Relaxed structures from a DFT study of the Σ41 (540)[001] symmetric tilt grain boundary in fcc Ir

They can include metastable forms and reference structures, such as a clean host or a free molecule. Learned potentials proposed many of the starting structures, and made any amorphous part.

One form of the boundary (Ir160), relaxed in r2SCAN:
160
Lattice="7.69 0 0 1.9225 12.3099 0 0 0 24.6223" pbc="T T T"
Ir 3.833 9.664 0.081
Ir 7.663 9.667 0.069
Ir 1.904 0.057 0.505
Ir 5.758 0.067 0.511
Ir 1.912 2.763 0.888
Ir 5.757 2.769 0.883
Ir 1.911 5.468 1.099
Ir 5.752 5.462 1.096
Ir 1.908 8.173 1.294
Ir 5.746 8.167 1.281
Ir 1.903 10.875 1.636
Ir 5.755 10.877 1.606
Ir 3.835 1.273 2.073
Ir 7.668 1.274 2.065
Ir 3.824 3.967 2.359
Ir 7.696 3.962 2.369
Ir 3.845 6.666 2.54
Ir 7.678 6.681 2.546
Ir 3.823 9.375 2.755
Ir 7.661 9.391 2.753
Ir 3.823 12.094 3.173
Ir 7.669 12.078 3.196
Ir 5.755 2.446 3.604
Ir 1.914 2.455 3.623
Ir 1.925 5.169 3.823
Ir 5.748 5.162 3.816
Ir 1.924 7.882 3.976
Ir 5.757 7.875 3.98
Ir 5.716 10.576 4.203
Ir 1.909 10.589 4.304
Ir 7.622 0.926 4.825
Ir 3.847 0.928 4.865
Ir 3.818 3.665 5.12
Ir 7.701 3.701 5.097
Ir 7.692 6.396 5.248
Ir 3.842 6.383 5.256
Ir 3.833 9.063 5.388
Ir 7.701 9.08 5.36
Ir 3.75 11.683 5.812
Ir 5.792 2.387 6.253
Ir 1.893 2.266 6.379
Ir 1.914 4.929 6.592
Ir 5.779 4.986 6.594
Ir 1.932 7.658 6.628
Ir 5.771 7.695 6.624
Ir 6.254 10.865 6.648
Ir 8.872 11.328 6.712
Ir 5.231 0.597 7.754
Ir 2.771 0.377 7.946
Ir 3.85 8.973 7.923
Ir 7.708 9.055 7.899
Ir 3.851 3.546 8.039
Ir 7.675 3.519 7.976
Ir 3.849 6.296 7.976
Ir 7.697 6.316 7.975
Ir 7.763 0.791 8.572
Ir 1.954 10.436 9.018
Ir 5.741 10.45 9.104
Ir 1.936 7.769 9.269
Ir 5.778 7.765 9.274
Ir 1.925 5.01 9.383
Ir 5.787 5.026 9.377
Ir 1.959 2.322 9.645
Ir 5.794 2.341 9.68
Ir 3.829 11.943 10.186
Ir 7.724 11.968 10.151
Ir 3.85 9.252 10.519
Ir 7.708 9.268 10.517
Ir 3.862 6.526 10.69
Ir 7.705 6.527 10.668
Ir 3.872 3.807 10.835
Ir 7.708 3.836 10.881
Ir 3.868 1.148 11.241
Ir 7.707 1.156 11.276
Ir 1.931 10.748 11.673
Ir 5.793 10.773 11.688
Ir 1.934 8.033 11.96
Ir 5.79 8.045 11.952
Ir 1.937 5.334 12.14
Ir 5.785 5.336 12.14
Ir 1.95 2.643 12.381
Ir 5.78 2.646 12.392
Ir 3.855 12.243 12.823
Ir 7.709 12.253 12.816
Ir 3.855 9.541 13.194
Ir 7.701 9.547 13.199
Ir 3.86 6.847 13.407
Ir 7.702 6.842 13.41
Ir 3.866 4.143 13.592
Ir 7.704 4.137 13.605
Ir 3.857 1.433 13.917
Ir 7.71 1.435 13.947
Ir 1.945 11.036 14.377
Ir 5.777 11.037 14.385
Ir 1.916 8.348 14.68
Ir 5.789 8.343 14.67
Ir 1.935 5.628 14.857
Ir 5.768 5.644 14.851
Ir 1.951 2.919 15.064
Ir 5.79 2.935 15.066
Ir 1.943 0.232 15.507
Ir 5.79 0.216 15.484
Ir 3.857 9.863 15.916
Ir 7.699 9.855 15.934
Ir 3.864 7.148 16.127
Ir 7.688 7.141 16.134
Ir 3.855 4.435 16.291
Ir 7.688 4.428 16.287
Ir 3.896 1.734 16.515
Ir 7.703 1.721 16.615
Ir 1.991 11.383 17.136
Ir 5.765 11.382 17.176
Ir 1.911 8.609 17.408
Ir 5.794 8.645 17.431
Ir 1.92 5.914 17.559
Ir 5.77 5.927 17.567
Ir 1.911 3.23 17.671
Ir 5.779 3.247 17.699
Ir 5.863 0.627 18.123
Ir 3.821 9.923 18.564
Ir 7.72 10.044 18.69
Ir 3.841 4.615 18.935
Ir 7.681 4.652 18.939
Ir 3.833 7.324 18.905
Ir 7.698 7.381 18.904
Ir 0.74 0.982 19.023
Ir 3.358 1.445 18.959
Ir 4.381 11.713 20.065
Ir 1.904 3.255 20.211
Ir 5.762 3.337 20.234
Ir 1.915 5.994 20.286
Ir 5.763 6.014 20.288
Ir 1.938 8.791 20.287
Ir 6.842 11.933 20.257
Ir 5.762 8.764 20.35
Ir 1.849 11.519 20.883
Ir 7.659 1.873 21.329
Ir 3.871 1.86 21.415
Ir 3.834 4.545 21.585
Ir 7.676 4.541 21.58
Ir 3.825 7.284 21.688
Ir 7.688 7.3 21.694
Ir 3.818 9.968 21.992
Ir 7.654 9.988 21.957
Ir 1.888 0.342 22.462
Ir 5.783 0.367 22.497
Ir 1.905 3.042 22.828
Ir 5.763 3.057 22.83
Ir 1.907 5.783 22.979
Ir 5.75 5.784 23.001
Ir 5.74 8.503 23.146
Ir 1.905 8.474 23.192
Ir 1.905 11.154 23.587
Ir 5.744 11.162 23.552
Ir 3.82 1.537 23.999
Ir 7.681 1.562 23.984
Ir 3.822 4.265 24.263
Ir 7.678 4.276 24.271
Ir 3.828 6.974 24.451
Ir 7.675 6.976 24.451

The cleaved cell (Ir158), relaxed in r2SCAN:
158
Lattice="7.69 0 0 -1.9225 12.3099 0 0 0 37.309" pbc="T T F"
Ir 5.765 8.999 6.369
Ir 5.754 6.369 6.607
Ir 5.767 3.658 6.856
Ir 5.762 0.895 7.18
Ir 3.891 10.541 7.415
Ir -0.032 10.462 7.486
Ir -0.01 7.829 7.691
Ir 3.843 7.829 7.697
Ir -0.037 5.141 7.943
Ir 3.87 5.125 7.944
Ir -0.054 2.409 8.227
Ir 3.884 2.402 8.223
Ir 1.884 11.987 8.464
Ir 5.782 12.045 8.511
Ir 1.93 9.3 8.796
Ir 5.746 9.362 8.906
Ir 1.92 6.615 9.029
Ir 5.759 6.655 9.192
Ir 1.913 3.912 9.274
Ir 5.763 3.938 9.429
Ir 1.916 1.243 9.622
Ir 5.751 1.203 9.747
Ir 3.823 10.83 10.081
Ir -0.008 10.864 10.072
Ir 3.835 8.148 10.372
Ir -0.004 8.157 10.374
Ir 3.838 5.447 10.61
Ir -0.004 5.458 10.609
Ir 0.005 2.737 10.869
Ir 3.826 2.733 10.862
Ir 3.839 0.016 11.225
Ir 7.684 0.028 11.224
Ir 1.921 9.642 11.572
Ir 5.753 9.653 11.575
Ir 1.914 6.947 11.812
Ir 5.761 6.955 11.828
Ir 1.914 4.227 12.017
Ir 5.767 4.223 12.051
Ir 1.912 1.501 12.359
Ir 5.767 1.495 12.388
Ir -0.018 11.115 12.778
Ir 3.848 11.107 12.782
Ir -0.017 8.447 13.069
Ir 3.84 8.439 13.076
Ir -0.014 5.744 13.272
Ir 3.841 5.749 13.271
Ir -0.011 2.985 13.501
Ir 3.843 3.002 13.485
Ir -0.013 0.295 13.908
Ir 3.843 0.284 13.912
Ir 1.91 9.929 14.311
Ir 5.758 9.973 14.414
Ir 1.91 7.26 14.549
Ir 5.757 7.276 14.572
Ir 1.913 4.512 14.669
Ir 5.765 4.516 14.696
Ir 1.954 1.798 15.003
Ir 5.741 1.786 15.088
Ir 3.811 11.432 15.529
Ir 0.004 11.448 15.579
Ir -0.005 8.756 15.872
Ir 3.822 8.761 15.88
Ir 3.84 3.356 16.049
Ir -0.011 6.014 15.951
Ir 3.835 6.018 15.951
Ir 0 3.306 16.055
Ir 3.853 0.701 16.614
Ir 5.744 10.203 17.242
Ir 1.234 1.062 17.332
Ir 1.912 4.711 17.286
Ir 5.758 4.715 17.294
Ir 1.906 7.424 17.291
Ir 5.752 7.438 17.302
Ir 1.906 10.237 17.329
Ir 6.562 0.787 17.356
Ir -0.021 3.255 18.515
Ir 3.83 3.269 18.513
Ir -0.015 6 18.639
Ir 3.833 5.999 18.639
Ir 3.82 8.749 18.7
Ir -0.015 8.76 18.7
Ir -0.019 11.452 19.043
Ir 3.807 11.427 19.095
Ir 1.943 1.813 19.609
Ir 5.718 1.79 19.568
Ir 1.912 4.502 19.885
Ir 5.745 4.494 19.891
Ir 1.904 7.262 20.03
Ir 5.751 7.255 20.042
Ir 1.894 9.948 20.235
Ir 5.752 9.957 20.232
Ir -0.015 0.279 20.663
Ir 3.824 0.281 20.651
Ir -0.023 2.983 21.093
Ir 3.832 2.982 21.093
Ir -0.018 5.742 21.3
Ir 3.828 5.743 21.313
Ir -0.028 8.448 21.5
Ir 3.834 8.452 21.499
Ir -0.02 11.107 21.807
Ir 3.829 11.111 21.84
Ir 1.908 1.486 22.212
Ir 5.749 1.488 22.22
Ir 1.892 4.227 22.522
Ir 5.762 4.217 22.549
Ir 1.903 6.944 22.762
Ir 5.752 6.936 22.786
Ir 1.901 9.626 23.003
Ir 5.753 9.621 23.042
Ir 1.902 12.303 23.375
Ir 5.754 12.303 23.368
Ir -0.014 2.702 23.747
Ir 3.824 2.711 23.745
Ir -0.016 5.431 24.003
Ir 3.826 5.438 24.004
Ir -0.009 8.136 24.249
Ir 3.821 8.136 24.252
Ir -0.01 10.81 24.552
Ir 3.824 10.813 24.564
Ir 1.909 1.201 24.895
Ir 5.746 1.204 24.911
Ir 1.908 3.921 25.196
Ir 5.749 3.922 25.227
Ir 5.756 6.631 25.495
Ir 1.894 6.651 25.476
Ir 1.911 9.341 25.76
Ir 5.753 9.332 25.751
Ir 1.916 12.033 26.048
Ir 5.745 12.022 26.05
Ir -0.019 2.408 26.39
Ir 3.83 2.416 26.388
Ir -0.013 5.125 26.673
Ir 3.822 5.137 26.665
Ir -0.031 7.824 26.942
Ir 3.834 7.866 26.953
Ir -0.017 10.509 27.223
Ir 3.831 10.554 27.334
Ir 1.902 0.903 27.535
Ir 5.746 0.916 27.676
Ir 1.903 3.628 27.828
Ir 5.746 3.606 27.967
Ir 1.897 6.344 28.105
Ir 5.751 6.298 28.276
Ir 5.735 8.994 28.497
Ir 1.951 9.082 28.469
Ir 1.883 11.739 28.725
Ir 5.798 11.698 28.728
Ir 0.02 2.105 29.053
Ir 3.792 2.131 29.051
Ir 0.001 4.797 29.329
Ir 3.799 4.822 29.336
Ir -0.012 7.531 29.611
Ir 3.801 7.493 29.577
Ir 0.03 10.212 29.85
Ir 1.91 0.615 30.108
Ir 1.899 3.329 30.412
Ir 1.902 6.009 30.684
Ir 1.87 8.586 30.94

The cleaved cell (Ir158), relaxed in r2SCAN:
158
Lattice="7.69 0 0 -1.9225 12.3099 0 0 0 37.309" pbc="T T F"
Ir 1.912 8.991 6.937
Ir 5.751 8.99 6.936
Ir 1.909 6.349 7.181
Ir 5.75 6.346 7.183
Ir 1.906 3.633 7.434
Ir 5.757 3.636 7.435
Ir 1.901 0.901 7.76
Ir 5.759 0.895 7.756
Ir -0.015 10.51 8.008
Ir 3.831 10.513 8.008
Ir -0.015 7.807 8.187
Ir 3.828 7.807 8.198
Ir -0.014 5.106 8.491
Ir 3.828 5.101 8.485
Ir -0.015 2.396 8.734
Ir 3.832 2.392 8.723
Ir 1.906 12.014 9.084
Ir 5.753 12.011 9.107
Ir 1.907 9.348 9.494
Ir 5.753 9.345 9.491
Ir 1.908 6.638 9.77
Ir 5.753 6.639 9.771
Ir 1.906 3.928 10.017
Ir 5.753 3.929 10.016
Ir 5.747 1.225 10.341
Ir 1.915 1.227 10.35
Ir -0.012 10.843 10.698
Ir 3.827 10.843 10.701
Ir -0.017 8.152 10.976
Ir 3.831 8.152 10.973
Ir -0.015 5.441 11.229
Ir 3.828 5.439 11.23
Ir -0.016 2.708 11.484
Ir 3.83 2.711 11.482
Ir 5.753 12.303 11.84
Ir 1.906 12.303 11.855
Ir 1.909 9.625 12.189
Ir 5.752 9.623 12.196
Ir 1.909 6.933 12.428
Ir 5.754 6.934 12.428
Ir 1.904 4.212 12.651
Ir 5.751 4.212 12.65
Ir 1.901 1.489 13.002
Ir 5.756 1.486 12.99
Ir -0.024 11.1 13.4
Ir 3.838 11.1 13.407
Ir -0.011 8.434 13.693
Ir 3.833 8.433 13.689
Ir -0.015 5.739 13.899
Ir 3.833 5.747 13.902
Ir -0.018 2.978 14.125
Ir 3.826 3.003 14.113
Ir -0.014 0.288 14.529
Ir 3.831 0.281 14.54
Ir 1.914 9.924 14.957
Ir 5.75 9.97 15.028
Ir 1.912 7.264 15.191
Ir 5.756 7.267 15.182
Ir 1.904 4.506 15.31
Ir 5.756 4.512 15.31
Ir 1.925 1.773 15.709
Ir 5.712 1.795 15.659
Ir 0.014 11.417 16.152
Ir 3.823 11.44 16.198
Ir -0.003 8.731 16.493
Ir 3.826 8.756 16.5
Ir -0.014 5.997 16.572
Ir 3.83 6.014 16.576
Ir -0.018 3.301 16.677
Ir 3.825 3.349 16.675
Ir 3.818 0.689 17.241
Ir 1.908 4.699 17.915
Ir 5.752 4.715 17.916
Ir 1.911 7.42 17.923
Ir 5.758 7.43 17.923
Ir 5.763 10.197 17.86
Ir 1.115 0.772 17.98
Ir 6.446 1.028 17.971
Ir 1.909 10.237 17.954
Ir -0.008 3.242 19.136
Ir 3.837 3.267 19.143
Ir -0.011 5.994 19.265
Ir 3.831 5.996 19.263
Ir 0.001 8.747 19.321
Ir 3.833 8.756 19.319
Ir 0.015 11.419 19.72
Ir 3.831 11.442 19.684
Ir 1.947 1.788 20.197
Ir 5.721 1.808 20.245
Ir 1.916 4.486 20.517
Ir 5.755 4.489 20.52
Ir 1.914 7.247 20.669
Ir 5.759 7.243 20.669
Ir 1.923 9.934 20.874
Ir 5.755 9.947 20.86
Ir -0.008 0.268 21.287
Ir 3.84 0.273 21.273
Ir -0.006 2.974 21.714
Ir 3.832 2.979 21.717
Ir -0.005 5.74 21.923
Ir 3.836 5.739 21.93
Ir -0.016 8.449 22.114
Ir 3.849 8.445 22.116
Ir -0.008 11.103 22.435
Ir 3.836 11.106 22.451
Ir 1.915 1.483 22.837
Ir 5.756 1.485 22.858
Ir 1.901 4.22 23.162
Ir 5.774 4.211 23.166
Ir 1.917 6.932 23.403
Ir 5.759 6.93 23.403
Ir 1.91 9.615 23.651
Ir 5.763 9.612 23.659
Ir 1.911 12.295 24.008
Ir 5.759 12.295 24
Ir -0.008 2.692 24.384
Ir 3.836 2.699 24.384
Ir -0.01 5.413 24.641
Ir 3.836 5.421 24.642
Ir -0.007 8.122 24.88
Ir 3.836 8.118 24.88
Ir -0.007 10.806 25.184
Ir 3.836 10.804 25.171
Ir 1.916 1.199 25.509
Ir 5.758 1.194 25.535
Ir 1.917 3.917 25.818
Ir 5.758 3.918 25.824
Ir 1.906 6.64 26.093
Ir 5.766 6.637 26.096
Ir 1.922 9.341 26.36
Ir 5.753 9.34 26.356
Ir 1.919 12.032 26.665
Ir 5.754 12.033 26.659
Ir -0.006 2.412 27.018
Ir 3.835 2.419 27.018
Ir -0.01 5.122 27.296
Ir 3.839 5.128 27.289
Ir -0.008 7.825 27.55
Ir 3.837 7.846 27.567
Ir -0.014 10.524 27.851
Ir 3.837 10.526 27.947
Ir 1.918 0.918 28.274
Ir 5.754 0.867 28.32
Ir 1.905 3.601 28.568
Ir 5.767 3.585 28.576
Ir 1.899 6.29 28.86
Ir 5.77 6.297 28.856
Ir 1.963 9.019 29.114
Ir 5.71 9.016 29.101
Ir 1.866 11.689 29.308
Ir 5.807 11.7 29.309
Ir -0.001 2.094 29.599
Ir 3.831 2.124 29.601
Ir -0.01 4.84 29.884
Ir 3.837 4.831 29.872
Ir -0.009 7.542 30.143
Ir 3.835 7.462 30.117
Ir -0.006 10.145 30.373

The cleaved cell (Ir158), relaxed in r2SCAN under constraints:
158
Lattice="7.69 0 0 -1.9225 12.3099 0 0 0 37.309" pbc="T T F"
Ir 5.768 8.981 6.39
Ir 5.756 6.352 6.613
Ir 5.769 3.636 6.844
Ir 5.764 0.858 7.171
Ir 3.891 10.508 7.438
Ir -0.03 10.433 7.502
Ir -0.009 7.806 7.709
Ir 3.846 7.806 7.715
Ir -0.035 5.122 7.942
Ir 3.872 5.104 7.942
Ir -0.051 2.378 8.215
Ir 3.887 2.37 8.21
Ir 1.886 11.954 8.476
Ir 5.785 12.01 8.52
Ir 1.932 9.273 8.825
Ir 5.749 9.337 8.938
Ir 1.922 6.591 9.042
Ir 5.762 6.636 9.2
Ir 1.914 3.887 9.266
Ir 5.766 3.912 9.407
Ir 1.917 1.215 9.626
Ir 5.755 1.17 9.727
Ir -0.005 10.835 10.09
Ir 3.827 10.797 10.107
Ir 0.001 8.133 10.397
Ir 3.839 8.124 10.395
Ir -0.003 5.434 10.609
Ir 3.839 5.426 10.608
Ir 3.824 2.707 10.844
Ir 0.008 2.709 10.853
Ir 7.686 0.001 11.227
Ir 1.917 12.3 11.226
Ir 1.92 9.621 11.632
Ir 5.762 9.621 11.64
Ir 1.917 6.916 11.834
Ir 5.766 6.915 11.841
Ir 1.915 4.191 12.014
Ir 5.76 4.192 12.013
Ir 1.916 1.486 12.362
Ir 5.763 1.485 12.352
Ir -0.012 11.099 12.807
Ir 3.846 11.098 12.805
Ir 0.002 8.42 13.102
Ir 3.84 8.417 13.102
Ir -0.008 5.71 13.277
Ir 3.845 5.716 13.275
Ir -0.007 2.963 13.475
Ir 3.836 2.983 13.461
Ir -0.006 0.283 13.895
Ir 3.839 0.277 13.902
Ir 1.924 9.914 14.359
Ir 5.76 9.952 14.408
Ir 1.921 7.231 14.564
Ir 5.768 7.236 14.561
Ir 1.914 4.476 14.67
Ir 5.765 4.482 14.67
Ir 5.724 1.778 15.011
Ir 1.935 1.76 15.058
Ir 0.01 11.414 15.539
Ir 3.84 11.436 15.585
Ir -0.001 5.972 15.948
Ir 0.009 8.717 15.884
Ir 3.838 8.741 15.886
Ir -0.008 3.269 16.046
Ir 3.834 3.325 16.04
Ir 3.842 5.989 15.951
Ir 3.825 0.682 16.607
Ir 5.781 10.175 17.248
Ir 1.12 0.799 17.348
Ir 6.437 1.058 17.343
Ir 1.922 4.67 17.284
Ir 5.764 4.684 17.284
Ir 1.925 7.392 17.29
Ir 5.77 7.401 17.288
Ir 1.923 10.222 17.321
Ir 0.006 3.231 18.52
Ir 3.851 3.252 18.519
Ir 0.003 5.967 18.633
Ir 3.845 5.97 18.633
Ir 0.013 8.728 18.682
Ir 3.847 8.736 18.678
Ir 3.852 11.442 19.034
Ir 0.024 11.42 19.071
Ir 1.958 1.776 19.577
Ir 5.737 1.799 19.631
Ir 1.931 4.467 19.892
Ir 5.769 4.473 19.894
Ir 1.927 7.233 20.018
Ir 5.772 7.232 20.016
Ir 1.938 9.938 20.204
Ir 5.768 9.95 20.196
Ir 3.852 0.279 20.645
Ir 0.005 0.274 20.674
Ir 0.006 2.966 21.113
Ir 3.844 2.964 21.111
Ir 0.007 5.712 21.294
Ir 3.848 5.714 21.298
Ir -0.002 8.436 21.454
Ir 3.862 8.43 21.458
Ir 0.01 11.107 21.797
Ir 3.847 11.106 21.794
Ir 1.929 1.483 22.237
Ir 5.768 1.483 22.253
Ir 1.916 4.191 22.552
Ir 5.783 4.19 22.552
Ir 1.931 6.911 22.74
Ir 5.772 6.911 22.738
Ir 1.93 9.618 22.943
Ir 5.773 9.618 22.957
Ir 3.849 0 23.382
Ir -1.917 12.307 23.361
Ir 0.007 2.69 23.76
Ir 3.847 2.7 23.757
Ir 0.001 5.423 23.995
Ir 3.854 5.429 23.997
Ir 0.012 8.127 24.215
Ir 3.848 8.128 24.221
Ir 0.011 10.794 24.529
Ir 3.847 10.801 24.533
Ir 1.932 1.189 24.897
Ir 5.77 1.192 24.927
Ir 1.931 3.914 25.203
Ir 5.772 3.913 25.231
Ir 1.915 6.643 25.456
Ir 5.779 6.625 25.473
Ir 1.933 9.329 25.731
Ir 5.776 9.322 25.715
Ir 1.937 12.017 26.04
Ir 5.769 12.006 26.04
Ir 0.006 2.397 26.396
Ir 3.851 2.405 26.394
Ir 0.009 5.12 26.666
Ir 3.844 5.132 26.658
Ir -0.01 7.818 26.918
Ir 3.857 7.858 26.927
Ir 0.004 10.495 27.204
Ir 3.854 10.542 27.312
Ir 1.925 0.888 27.533
Ir 5.767 0.904 27.674
Ir 1.925 3.621 27.831
Ir 5.769 3.597 27.966
Ir 1.919 6.341 28.091
Ir 5.774 6.29 28.261
Ir 1.973 9.071 28.444
Ir 5.757 8.984 28.47
Ir 1.905 11.724 28.717
Ir 5.82 11.684 28.718
Ir 0.043 2.094 29.053
Ir 3.813 2.121 29.052
Ir 0.024 4.792 29.322
Ir 3.822 4.816 29.329
Ir 0.011 7.524 29.591
Ir 3.824 7.49 29.557
Ir 0.051 10.2 29.833
Ir 1.932 0.603 30.106
Ir 1.922 3.322 30.411
Ir 1.924 6.007 30.671
Ir 1.893 8.585 30.919

The cleaved cell (Ir158), relaxed in r2SCAN under constraints:
158
Lattice="7.69 0 0 -1.9225 12.3099 0 0 0 37.309" pbc="T T F"
Ir 1.921 8.982 6.962
Ir 5.763 8.981 6.961
Ir 1.918 6.344 7.193
Ir 5.761 6.341 7.196
Ir 1.916 3.625 7.429
Ir 5.767 3.628 7.429
Ir 1.911 0.881 7.758
Ir 5.769 0.874 7.754
Ir -0.005 10.493 8.027
Ir 3.842 10.495 8.028
Ir -0.005 7.796 8.214
Ir 3.839 7.796 8.218
Ir -0.004 5.097 8.49
Ir 3.838 5.092 8.484
Ir -0.005 2.382 8.724
Ir 3.842 2.377 8.711
Ir 1.916 11.997 9.091
Ir 5.763 11.994 9.113
Ir 1.917 9.337 9.525
Ir 5.763 9.334 9.522
Ir 1.918 6.633 9.788
Ir 5.763 6.633 9.789
Ir 1.916 3.918 10.007
Ir 5.763 3.919 10.006
Ir 1.925 1.211 10.341
Ir 5.758 1.21 10.333
Ir -0.003 10.826 10.719
Ir 3.838 10.826 10.721
Ir -0.008 8.142 11.003
Ir 3.842 8.141 11.001
Ir -0.005 5.43 11.23
Ir 3.839 5.43 11.23
Ir -0.006 2.692 11.468
Ir 3.839 2.696 11.462
Ir 5.763 12.292 11.841
Ir 1.916 12.29 11.853
Ir 1.92 9.621 12.253
Ir 5.762 9.621 12.261
Ir 1.917 6.916 12.456
Ir 5.766 6.915 12.462
Ir 1.915 4.191 12.635
Ir 5.76 4.192 12.634
Ir 1.916 1.486 12.983
Ir 5.763 1.485 12.974
Ir -0.012 11.099 13.428
Ir 3.846 11.098 13.426
Ir 0.002 8.42 13.723
Ir 3.84 8.417 13.723
Ir -0.008 5.71 13.898
Ir 3.845 5.716 13.896
Ir -0.007 2.963 14.096
Ir 3.836 2.983 14.082
Ir -0.006 0.283 14.516
Ir 3.839 0.277 14.524
Ir 1.924 9.914 14.98
Ir 5.76 9.952 15.029
Ir 1.921 7.231 15.186
Ir 5.768 7.236 15.182
Ir 1.914 4.476 15.292
Ir 5.765 4.482 15.292
Ir 5.724 1.778 15.632
Ir 1.935 1.76 15.679
Ir 0.01 11.414 16.16
Ir 3.84 11.436 16.207
Ir 0.009 8.717 16.505
Ir 3.838 8.741 16.507
Ir -0.001 5.972 16.57
Ir 3.842 5.989 16.572
Ir -0.008 3.269 16.667
Ir 3.834 3.325 16.661
Ir 3.825 0.682 17.228
Ir 1.922 4.67 17.906
Ir 5.764 4.684 17.906
Ir 1.925 7.392 17.911
Ir 5.77 7.401 17.91
Ir 1.923 10.222 17.942
Ir 5.781 10.175 17.869
Ir 1.12 0.799 17.969
Ir 6.437 1.058 17.965
Ir 0.006 3.231 19.141
Ir 3.851 3.252 19.14
Ir 0.003 5.967 19.254
Ir 3.845 5.97 19.254
Ir 0.013 8.728 19.303
Ir 3.847 8.736 19.299
Ir 0.024 11.42 19.692
Ir 3.852 11.442 19.655
Ir 1.958 1.776 20.199
Ir 5.737 1.799 20.253
Ir 1.931 4.467 20.514
Ir 5.769 4.473 20.515
Ir 1.927 7.233 20.639
Ir 5.772 7.232 20.637
Ir 1.938 9.938 20.825
Ir 5.768 9.95 20.817
Ir 0.005 0.274 21.295
Ir 3.852 0.279 21.267
Ir 0.006 2.966 21.734
Ir 3.844 2.964 21.732
Ir 0.007 5.712 21.915
Ir 3.848 5.714 21.919
Ir -0.002 8.436 22.075
Ir 3.862 8.43 22.079
Ir 0.01 11.107 22.418
Ir 3.847 11.106 22.415
Ir 1.929 1.483 22.858
Ir 5.768 1.483 22.874
Ir 1.916 4.191 23.173
Ir 5.783 4.19 23.173
Ir 1.931 6.911 23.361
Ir 5.772 6.911 23.359
Ir 1.93 9.618 23.564
Ir 5.773 9.618 23.578
Ir 3.849 0 24.003
Ir -1.917 12.307 23.983
Ir 0.004 2.688 24.391
Ir 3.85 2.695 24.39
Ir 0.003 5.41 24.627
Ir 3.85 5.419 24.629
Ir 0.006 8.12 24.842
Ir 3.851 8.117 24.844
Ir 3.85 10.798 25.137
Ir 0.007 10.8 25.152
Ir 1.929 1.193 25.512
Ir 5.773 1.188 25.537
Ir 1.93 3.915 25.82
Ir 5.772 3.916 25.823
Ir 1.919 6.641 26.064
Ir 5.78 6.637 26.068
Ir 1.935 9.336 26.318
Ir 5.767 9.335 26.314
Ir 1.933 12.022 26.649
Ir 5.767 12.022 26.641
Ir 0.009 2.406 27.017
Ir 3.848 2.414 27.018
Ir 0.004 5.123 27.282
Ir 3.853 5.13 27.275
Ir 0.006 7.825 27.516
Ir 3.851 7.846 27.534
Ir 0 10.517 27.823
Ir 3.851 10.521 27.918
Ir 1.932 0.911 28.266
Ir 5.768 0.859 28.311
Ir 1.918 3.598 28.567
Ir 5.781 3.582 28.572
Ir 1.913 6.29 28.837
Ir 5.784 6.296 28.835
Ir 1.975 9.014 29.079
Ir 5.726 9.011 29.067
Ir 1.881 11.679 29.289
Ir 5.82 11.69 29.291
Ir 0.012 2.087 29.592
Ir 3.846 2.119 29.595
Ir 0.003 4.844 29.871
Ir 3.851 4.834 29.858
Ir 0.005 7.541 30.114
Ir 3.849 7.466 30.089
Ir 0.008 10.141 30.348
